Relaxed structures: amorphous In64Zn31Ga5 oxide

A learned potential made each cell by melting and quenching, and DFT then relaxed it at 0 K.

A cell of the glass, with its volume free (Ga2In28O58Zn13), relaxed in r2SCAN+rVV10:
101
Lattice="10.8995 0 0 0 10.8995 0 0 0 10.8995" pbc="T T T"
O 5.572 1.342 0.108
O 3.713 4.658 0.125
O 3.127 7.588 0.154
O 1.08 4.181 0.343
O 2.625 10.266 0.288
In 7.402 2.159 0.531
O 0.404 6.991 0.548
O 5.39 9.412 0.452
In 9.67 10.618 0.749
O 6.406 3.941 0.79
O 9.179 4.045 0.752
In 6.9 8.072 0.767
In 4.255 0.252 1.247
O 3.09 2.165 1.217
O 8.494 6.645 1.25
O 10.824 1.4 1.343
In 1.637 8.63 1.278
In 10.831 4.982 1.828
O 8.184 0.775 1.934
In 4.402 3.802 1.972
Ga 1.521 1.914 2.175
In 7.47 5.092 2.322
O 10.635 9.362 2.26
O 5.488 5.464 2.768
O 7.364 8.733 2.774
In 9.33 7.78 2.998
O 0.457 3.208 3.102
O 4.811 10.502 3.139
O 2.158 0.576 3.285
In 9.58 1.91 3.303
O 5.265 2.326 3.275
O 2.216 8.372 3.3
O 2.897 4.549 3.368
O 10.803 6.276 3.369
In 6.857 10.687 3.362
O 8.375 3.62 3.536
Zn 0.867 10.068 3.94
Zn 3.926 8.957 4.022
O 8.098 6.225 4.065
In 3.83 1.162 4.461
In 4.301 5.65 4.467
O 7.935 1.148 4.553
O 10.593 0.616 4.7
Zn 1.657 3.855 4.65
In 6.647 2.846 4.838
In 1.154 7.093 4.788
O 4.911 7.567 4.889
In 6.955 7.791 4.892
O 9.108 8.62 5.01
Zn 9.213 4.832 5.082
O 6.774 9.849 5.441
O 0.874 8.937 5.647
O 3.753 10.196 5.617
O 2.564 2.385 5.741
O 5.248 4.294 5.761
O 2.598 5.977 5.816
In 8.874 10.605 5.811
O 0.143 3.687 5.936
O 5.278 1.591 6.011
O 10.469 6.213 6.104
O 7.982 3.716 6.28
In 0.611 1.685 6.378
O 7.363 6.834 6.824
Zn 4.114 3.013 6.864
In 5.458 10.57 6.904
Zn 6.626 4.996 6.995
In 9.313 7.663 6.976
In 2.338 9.593 6.959
O 9.593 1.2 7.234
Ga 3.176 6.336 7.543
O 1.079 0.101 7.668
In 0.126 4.944 7.659
O 8.891 9.535 7.728
In 8.208 2.492 8.061
O 4.874 5.9 8.086
O 2.944 8.058 8.159
O 6.785 0.839 8.282
Zn 6.249 7.311 8.342
O 1.938 5.356 8.546
O 5.85 9.131 8.461
Zn 10.23 10.722 8.537
O 3.741 10.805 8.598
O 4.261 3.064 8.787
O 9.77 3.87 8.868
O 7.127 4.148 8.865
O 9.755 6.685 8.878
Zn 7.479 10.082 9.138
Zn 5.049 1.334 9.168
O 1.337 2.084 9.441
Zn 1.875 0.261 9.592
In 5.373 4.709 9.831
In 4.057 8.998 9.792
In 8.52 5.374 10.048
O 8.888 1.413 10.111
O 6.667 6.554 10.133
O 0.093 9.873 10.123
Zn 2.787 3.049 10.221
Zn 10.127 8.056 10.208
In 10.576 2.736 10.48
In 2.06 5.935 10.558
O 8.403 9.199 10.644

A cell of the glass, with its volume free (Ga2In28O59Zn14), relaxed in r2SCAN+rVV10:
103
Lattice="10.9434 0 0 0 10.9434 0 0 0 10.9434" pbc="T T T"
O 7.274 0.255 0.214
O 5.844 5.437 0.322
O 3.799 7.743 0.311
O 4.998 2.3 0.374
O 6.652 8.417 0.421
In 7.845 4.749 0.624
O 10.074 1.361 0.792
O 2.851 4.67 0.801
O 9.092 6.268 1.056
O 3.783 10.423 1.097
O 2.222 2.003 1.347
O 0.807 7.092 1.285
O 10.782 3.954 1.45
O 0.807 10.11 1.359
Zn 6.058 10.47 1.582
In 9.532 10.451 1.578
O 7.77 3.119 1.77
Zn 7.826 7.66 1.757
Ga 2.198 0.221 1.949
Zn 6.006 2.506 2.128
Zn 5.378 5.641 2.287
In 3.941 8.406 2.276
In 9.669 2.591 2.574
In 10.752 5.675 2.582
O 9.274 8.637 2.57
In 2.854 3.504 2.734
Zn 0.619 8.553 2.667
O 4.906 3.907 2.94
O 7.066 6.331 3.033
O 5.628 9.256 3.035
O 8.945 0.681 3.242
O 6.168 0.883 3.188
O 4.382 6.707 3.594
O 2.376 8.405 3.578
O 2.637 0.256 3.725
O 1.6 4.756 3.841
O 9.496 4.413 3.855
O 0.266 2.262 4.139
O 0.141 6.934 4.22
O 0.146 9.735 4.317
In 6.336 7.835 4.411
Ga 7.567 0.259 4.48
In 4.598 0.688 4.556
Zn 7.846 5.123 4.552
In 2.413 6.526 4.647
Zn 10.511 0.546 4.746
O 3.594 2.553 4.68
In 9.543 8.314 4.708
Zn 4.821 4.038 5.039
O 7.735 9.441 4.953
Zn 1.912 1.735 5.165
In 2.061 9.662 5.312
In 10.909 4.023 5.405
O 8.145 6.822 5.481
O 6.643 3.976 5.567
O 8.921 0.927 5.845
O 6.3 0.797 5.94
O 3.923 10.328 6.003
O 3.682 5.296 6.141
O 1.11 0.303 6.364
O 2.289 7.788 6.442
O 5.742 8.042 6.362
In 7.605 2.463 6.607
O 1.418 2.927 6.708
O 9.251 3.807 6.793
O 9.893 8.691 6.833
O 0.653 5.46 7.027
In 5.472 10.003 7.34
In 4.352 6.894 7.393
In 7.848 7.498 7.414
In 9.078 10.544 7.429
In 0.501 7.51 7.595
In 2.452 4.397 7.684
In 1.188 1.346 8.174
O 7.44 9.452 8.212
O 7.858 1.367 8.441
In 10.109 4.67 8.49
O 6.382 6.382 8.481
Zn 6.924 4.611 8.612
O 5.613 3.282 8.735
O 9.465 6.722 8.661
O 4.609 8.444 8.754
O 10.399 0.225 8.876
O 3.461 5.704 9.023
O 4.787 0.146 9.083
O 0.007 2.827 9.244
O 2.698 2.956 9.39
O 1.174 8.189 9.518
O 2.072 0.153 9.748
In 6.182 1.482 9.739
O 8.412 3.94 9.714
In 9.265 1.801 9.94
O 0.586 5.413 9.949
In 3.509 9.575 10.033
Zn 5.617 7.244 10.218
Zn 7.67 9.522 10.154
Zn 0.429 10.024 10.221
In 4.398 4.136 10.309
Zn 3.356 1.412 10.612
In 10.289 7.233 10.597
In 2.231 6.505 10.718
O 9.551 9.22 10.709
In 1.147 3.486 10.911

A cell of the glass, with its volume free (Ga3In27O58Zn13), relaxed in r2SCAN+rVV10:
101
Lattice="10.9085 0 0 0 10.9085 0 0 0 10.9085" pbc="T T T"
O 8.247 4.921 0.055
O 7.793 10.507 0.348
O 6.809 7.844 0.419
Zn 0.664 8.828 0.469
In 0.77 3.287 0.621
Zn 3.61 5.131 0.572
O 5.484 5.278 0.586
O 10.807 10.631 0.73
O 9.805 7.85 0.894
O 2.466 9.363 0.999
In 3.621 1.868 1.139
O 5.374 0.624 1.285
O 9.678 2.529 1.347
O 0.24 5.138 1.416
Zn 3.382 7.679 1.425
In 7.063 6.082 1.582
In 6.349 9.607 1.649
In 9.343 0.412 1.993
O 1.753 2.096 1.991
O 3.03 5.919 2.299
O 4.608 3.255 2.398
O 4.637 8.739 2.563
Zn 9.348 3.894 2.76
Zn 3.008 10.037 2.757
In 6.02 1.892 2.972
O 8.579 5.75 2.988
In 9.583 7.59 2.961
O 7.428 0.251 3.121
In 1.244 5.378 3.22
O 7.365 8.317 3.218
O 5.939 5.876 3.379
O 3.803 0.786 3.465
O 9.627 9.584 3.47
O 7.646 3.226 3.706
In 4.249 4.81 3.791
O 10.009 1.297 3.855
Zn 2.329 2.022 3.891
O 1.856 9.412 4.118
O 10.632 4.28 4.167
O 0.294 6.991 4.201
In 5.448 7.756 4.28
Ga 7.764 9.725 4.407
O 2.501 3.956 4.488
In 7.348 5.082 4.824
In 0.124 10.496 4.763
Zn 4.673 0.007 4.983
In 8.225 1.59 5.017
O 6.056 1.479 5.149
O 3.701 6.752 5.074
Zn 10.849 2.712 5.219
O 6.023 9.527 5.306
O 1.314 1.339 5.426
O 5.438 4.23 5.751
O 8.678 10.539 5.814
In 10.753 5.814 5.901
O 6.451 6.808 5.928
In 2.37 8.349 5.86
O 8.769 5.611 6.31
O 9.234 2.58 6.465
Zn 2.473 3.819 6.454
O 3.65 10.245 6.492
O 0.747 9.742 6.603
O 0.614 4.112 6.775
In 5.483 2.368 6.917
In 4.746 5.936 6.933
O 1.058 7.105 7.091
O 3.366 2.194 7.204
In 2.027 0.454 7.284
In 7.753 6.928 7.586
O 3.848 7.79 7.636
In 5.266 9.51 7.635
Zn 8.168 10.561 7.681
O 6.367 0.603 7.982
O 3.156 4.901 7.985
In 10.393 3.04 8.11
Zn 0.183 8.627 8.217
O 7.183 8.85 8.204
O 1.207 1.91 8.748
O 6.103 6.111 8.67
O 5.191 3.201 8.775
In 2.376 6.698 8.801
O 9.655 9.889 8.816
Ga 3.309 2.822 9.038
O 9.163 7.1 9.066
O 1.641 10.094 9.07
O 9.269 1.779 9.393
In 10.888 0.416 9.724
O 5.025 9.586 9.805
O 10.528 4.078 9.92
In 6.364 4.412 9.91
O 0.795 7.449 9.915
O 3.805 1.199 10.042
Zn 5.359 7.529 9.992
In 6.08 0.764 10.118
In 8.436 8.769 10.197
Zn 3.199 10.114 10.197
O 3.58 6.907 10.52
In 10.164 6.062 10.603
Ga 8.761 3.027 10.718
O 2.754 3.6 10.692
O 6.965 2.555 10.798

A cell of the glass, with its volume free (Ga2In28O59Zn14), relaxed in r2SCAN+rVV10:
103
Lattice="10.9559 0 0 0 10.9559 0 0 0 10.9559" pbc="T T T"
O 10.264 7.868 0.037
Zn 2.546 2.665 0.314
O 5.03 6.679 0.339
O 1.875 10.09 0.327
O 2.268 7.292 0.381
Zn 5.677 2.137 0.451
O 9.832 0.001 0.68
In 8.892 4.187 0.809
O 6.564 0.527 1.083
O 5.301 3.946 1.08
O 7.572 8.874 1.128
In 0.432 6.355 1.232
In 0.793 0.747 1.348
Zn 8.432 1.286 1.262
In 3.63 5.451 1.422
O 4.467 9.356 1.554
In 9.596 9.127 1.684
In 6.27 7.428 1.908
In 2.366 8.821 2.004
O 7.567 5.776 2.077
O 2.074 2.377 2.163
O 7.838 2.89 2.313
O 10.145 4.929 2.358
O 1.859 5.342 2.473
O 0.282 7.995 2.56
In 5.757 10.478 2.785
O 10.408 1.811 2.915
In 6.207 4.242 3.001
O 1.749 10.642 3.043
O 4.958 6.056 3.068
In 0.581 3.616 3.239
Zn 8.834 5.789 3.565
O 9.735 10.01 3.602
O 6.345 8.673 3.743
O 2.938 7.987 3.782
In 3.099 1.922 3.911
O 4.976 2.869 4.004
Zn 0.164 0.349 4.104
In 8.693 2.461 4.22
O 4.374 0.207 4.265
Zn 2.214 5.928 4.319
O 7.669 4.413 4.59
O 2.155 3.79 4.659
In 4.779 7.495 4.749
In 10.683 8.438 4.652
Zn 2.812 9.851 4.702
O 7.41 0.914 4.818
O 9.074 7.097 4.896
O 10.277 3.457 5.168
O 1.527 1.184 5.328
Zn 5.622 1.568 5.25
Zn 7.681 8.518 5.268
O 0.803 6.736 5.461
O 3.497 6.167 5.77
O 1.161 9.429 5.886
O 6.465 6.918 5.978
Ga 7.278 5.279 6.169
O 3.82 8.832 6.154
O 9.132 9.569 6.23
In 1.193 3.071 6.36
Zn 10.313 6.15 6.585
In 7.835 0.171 6.831
O 5.942 4.163 6.877
In 2.106 7.653 6.891
O 6.457 9.514 6.89
In 1.068 0.065 7.224
O 8.192 2.276 7.201
Zn 9.6 3.522 7.239
O 5.521 1.304 7.258
In 4.135 5.112 7.357
O 8.665 5.388 7.382
O 0.266 4.567 7.561
In 4.574 10.087 7.587
O 10.907 1.801 7.665
O 2.84 3.479 7.797
Zn 6.581 7.716 7.8
O 2.993 0.428 7.857
Ga 6.604 2.748 7.876
Zn 9.491 9.062 8.046
O 10.767 7.467 8.19
O 2.622 6.204 8.447
O 5.345 6.377 8.637
In 3.904 2.006 8.735
O 2.592 8.817 8.666
O 10.876 10.262 8.826
O 8.173 0.079 8.972
O 7.994 8.142 9.043
In 1.407 4.687 9.273
O 5.728 3.059 9.465
In 9.328 6.507 9.457
In 10.036 1.178 9.582
O 5.108 9.486 9.618
In 3.827 7.502 9.754
In 0.903 8.76 9.908
In 5.936 5.056 10.248
O 7.931 5.256 10.272
In 7.142 9.786 10.257
O 10.729 5.168 10.536
O 0.842 1.983 10.577
O 8.762 2.45 10.65
O 2.975 4.405 10.627
O 3.963 1.364 10.729
Zn 3.847 10.397 10.932

A cell of the glass, with its volume free (Ga2In28O58Zn13), relaxed in r2SCAN+rVV10:
101
Lattice="10.9246 0 0 0 10.9246 0 0 0 10.9246" pbc="T T T"
In 1.556 2.185 0.005
O 2.913 3.833 0.028
Zn 9.409 10.718 0.039
O 9.26 6.031 0.108
O 8.078 9.256 0.186
O 3.014 0.666 0.292
O 6.415 4.204 0.256
In 4.051 8.533 0.349
O 8.002 1.166 0.51
O 10.591 8.471 0.495
O 0.092 0.516 0.838
In 10.5 4.504 0.954
Zn 4.493 1.546 1.219
O 1.242 5.812 1.245
In 5.787 5.995 1.217
O 2.302 8.953 1.302
Zn 7.303 2.833 1.53
In 8.739 7.69 1.468
In 6.811 10.394 1.5
O 0.875 2.967 1.894
O 8.916 3.889 2.055
In 0.86 7.764 2.125
In 2.557 4.371 2.213
O 5.219 8.33 2.183
O 6.128 1.231 2.319
O 4.168 5.691 2.491
O 3.92 2.818 2.591
O 7.318 6.514 2.59
In 0.007 1.186 2.852
O 7.935 9.293 2.971
O 10.035 7.137 3.112
Zn 3.767 7.498 3.232
O 6.518 3.859 3.352
O 0 10.08 3.519
In 8.307 4.953 3.723
Zn 3.037 1.725 3.778
O 2.058 7.946 3.936
In 6.521 8.098 4.009
Zn 5.007 4.938 4.14
O 9.876 2.424 4.221
O 1.961 4.802 4.201
In 5.865 2.113 4.253
O 4.414 0.714 4.53
In 9.468 8.785 4.469
O 1.427 1.443 4.565
O 5.009 6.824 4.741
In 0.629 3.477 5.116
In 1.356 9.854 5.104
In 1.288 6.579 5.342
O 8.078 7.475 5.376
O 5.698 9.411 5.575
O 4.897 3.788 5.717
O 8.11 4.761 5.745
In 9.269 1.449 5.935
O 0.055 8.324 5.937
O 8.712 10.342 5.903
O 7.12 1.758 5.977
O 10.807 5.254 5.99
Zn 4.22 10.795 6.171
In 4.444 7.902 6.406
O 2.871 9.364 6.439
O 0.293 0.154 6.526
Zn 6.882 10.627 6.48
Ga 8.327 6.363 6.847
In 6.638 3.779 6.914
Zn 3.496 4.577 6.928
O 2.833 6.569 6.851
O 1.887 3.516 7.018
O 10.378 2.642 7.219
In 1.687 1.442 7.355
O 3.692 1.028 7.608
In 9.968 9.701 7.556
O 6.792 5.752 7.834
In 0.213 4.574 8.006
Zn 2.107 8.059 8.169
O 9.389 5.702 8.312
O 5.199 7.995 8.311
O 8.641 8.199 8.283
O 6.324 10.7 8.343
O 4.559 4.657 8.568
O 7.666 3.167 8.667
O 0.473 8.957 8.87
O 9.12 0.296 8.985
Zn 10.16 1.906 9.05
Ga 5.277 6.308 9.034
O 1.142 6.232 9.068
O 1.067 0.981 9.284
In 6.911 8.837 9.338
In 4.233 0.124 9.39
In 7.211 1.327 9.489
O 3.026 9.267 9.508
In 10.258 7.307 9.587
In 7.856 5.031 9.715
O 10.844 3.5 10
Zn 4.713 3.595 10.162
O 5.284 1.776 10.256
O 6.674 6.823 10.325
Zn 2.357 5.655 10.419
O 4.105 6.526 10.64
In 1.322 10.017 10.631
O 5.514 9.912 10.776

A cell of the glass, with its volume free (Ga2In28O59Zn14), relaxed in r2SCAN+rVV10:
103
Lattice="11.0476 0 0 0 11.0476 0 0 0 11.0476" pbc="T T T"
O 8.265 3.02 0.107
O 2.965 3.763 0.262
O 9.763 8.826 0.541
O 1.901 8.904 0.47
Zn 7.756 9.178 0.582
O 5.614 5.003 0.674
In 4.667 0.114 0.919
In 5.371 7.155 0.917
O 6.848 10.987 1.025
Zn 9.668 2.042 1.051
Zn 1.787 2.309 1.056
Zn 7.341 4.386 1.089
O 0.617 6.123 1.072
In 2.571 5.585 1.301
In 4.636 3.236 1.643
O 7.1 7.808 1.865
O 0.373 10.872 2
O 3.38 1.469 2.084
O 0.174 2.872 2.084
Ga 2.737 8.616 2.082
O 4.346 9.537 2.112
O 8.629 4.794 2.43
O 3.688 7.039 2.385
In 10.65 5.1 2.48
In 10.543 8.902 2.498
Zn 6.878 1.027 2.625
O 6.465 3.008 2.568
O 8.732 1.582 2.828
O 3.499 4.454 2.876
O 9.989 7.061 3.331
In 7.91 6.682 3.386
O 1.424 8.517 3.402
In 10.615 1.096 3.502
Zn 5.073 9.705 3.86
O 5.507 0.72 4.011
In 8.032 3.321 3.966
O 0.944 5.237 4.068
In 3.431 1.239 4.198
In 4.332 5.654 4.301
O 5.932 6.994 4.274
O 10.226 10.136 4.254
Zn 1.229 10.093 4.685
O 1.217 1.116 4.824
O 3.314 10.244 4.813
O 7.908 5.124 4.946
O 6.664 9.611 4.94
O 10.001 2.838 5.023
In 1.117 3.457 5.032
In 1.315 7.093 5.024
O 3.19 3.021 5.141
Zn 8.825 9.629 5.407
O 8.451 7.735 5.461
O 3.292 6.956 5.578
Ga 6.612 7.926 5.704
O 7.118 2.477 5.813
In 6.377 0.445 5.957
In 9.334 5.945 6.106
O 4.975 4.892 6.203
O 1.193 8.915 6.289
O 8.391 0.016 6.622
O 0.186 6.309 6.687
In 8.994 2.07 6.764
Zn 1.057 1.406 6.932
In 3.129 9.795 6.893
Zn 3.363 3.644 6.989
O 1.271 3.401 7.092
O 5.071 10.703 7.294
In 6.45 3.967 7.353
In 4.303 6.567 7.45
O 6.124 7.826 7.448
O 2.556 0.58 7.611
O 8.337 5.223 7.755
O 10.46 1.222 7.891
In 0.069 8.118 7.924
O 9.036 8.347 8.23
O 2.975 5.196 8.309
O 4.586 2.928 8.394
O 3.566 8.365 8.364
O 7.794 2.66 8.502
Zn 1.041 5.031 8.457
In 9.288 10.503 8.659
O 5.877 5.496 8.789
In 5.589 9.482 8.909
In 7.551 6.941 8.975
O 0.223 9.875 9.026
In 3.596 1.282 9.253
O 7.349 10.688 9.338
O 0.77 6.88 9.417
In 9.002 4.194 9.525
Zn 0.164 1.995 9.554
O 10.999 3.882 9.6
In 4.327 4.609 9.883
Zn 2.455 7.84 9.944
O 4.206 10.525 10.086
In 7.179 1.425 10.326
O 6.431 8.188 10.345
O 1.749 1.228 10.461
O 8.729 6.024 10.502
O 9.882 0.816 10.587
O 3.689 6.567 10.762
Zn 10.418 7.019 10.841
O 5.202 1.973 10.948
In 0.511 10.453 10.999
